Relaxed point defects in PdCaO2 (C2/m)

Each is one defect in a periodic cell, named by the atoms that it adds and removes. Nearby atoms may have rearranged, and its site needn't be the most stable one. Unless it was free, the lattice is the bulk crystal's, which may come from another functional.

One O vacancy (Ca20O39Pd20), relaxed in r2SCAN:
79
Lattice="-0.192 0 10.2316 6.5377 7.7387 4.8761 0 15.4774 0" pbc="T T T"
Pd 0 6.187 0.003
Pd 0 9.29 0.003
O 0.289 4.64 1.332
O 0.305 7.739 1.321
O 0.289 10.837 1.332
O 0.276 1.516 1.368
O 0.276 13.961 1.368
Ca 1.711 15.477 2.442
Ca 1.579 3.09 2.539
Ca 1.612 6.187 2.493
Ca 1.612 9.291 2.493
Ca 1.579 12.387 2.539
O 2.935 4.647 3.668
O 2.923 7.739 3.674
O 2.935 10.83 3.668
O 2.951 13.929 3.658
O 2.951 17.025 3.658
Pd 6.535 7.739 4.884
Pd 6.53 10.823 4.895
Pd 6.53 20.132 4.895
Pd 3.221 6.19 4.997
Pd 3.221 9.287 4.997
Pd 3.231 12.383 4.99
Pd 3.223 15.477 4.991
Pd 3.231 18.572 4.99
Pd -0.091 7.739 5.105
O 3.512 4.639 6.323
O 3.526 7.739 6.331
O 3.512 10.839 6.323
O 3.516 13.93 6.317
O 3.516 17.025 6.317
O 0.208 6.185 6.428
O 0.208 9.292 6.428
O 0.174 15.477 6.42
O 0.203 3.127 6.451
O 0.203 12.35 6.451
Ca 4.79 6.146 7.486
Ca 4.79 9.332 7.486
Ca 4.831 12.393 7.505
Ca 4.836 15.477 7.487
Ca 4.831 18.562 7.505
Ca 1.502 4.646 7.615
Ca 1.509 7.739 7.61
Ca 1.502 10.831 7.615
Ca 1.51 13.916 7.589
Ca 1.51 17.038 7.589
O 6.116 10.806 8.651
O 6.147 13.928 8.656
O 6.147 17.026 8.656
O 6.116 20.149 8.651
O 2.83 6.191 8.78
O 2.83 9.287 8.78
O 2.815 12.384 8.785
O 2.826 15.477 8.774
O 2.815 18.571 8.785
Pd 6.426 9.167 9.965
Pd 6.438 12.358 9.978
Pd 6.438 18.597 9.978
Pd 6.426 21.787 9.965
Pd 3.116 4.642 10.112
Pd 3.167 7.739 10.094
Pd 3.116 10.836 10.112
Pd 3.119 13.928 10.104
Pd 3.119 17.027 10.104
O 3.427 6.194 11.432
O 3.427 9.283 11.432
O 3.398 12.384 11.439
O 3.452 15.477 11.424
O 3.398 18.571 11.439
Ca 4.72 7.739 12.629
Ca 4.751 10.834 12.587
Ca 4.756 13.92 12.596
Ca 4.756 17.035 12.596
Ca 4.751 20.121 12.587
O 6.055 9.284 13.785
O 6.051 12.37 13.797
O 6.054 15.477 13.778
O 6.051 18.585 13.797
O 6.055 21.67 13.785
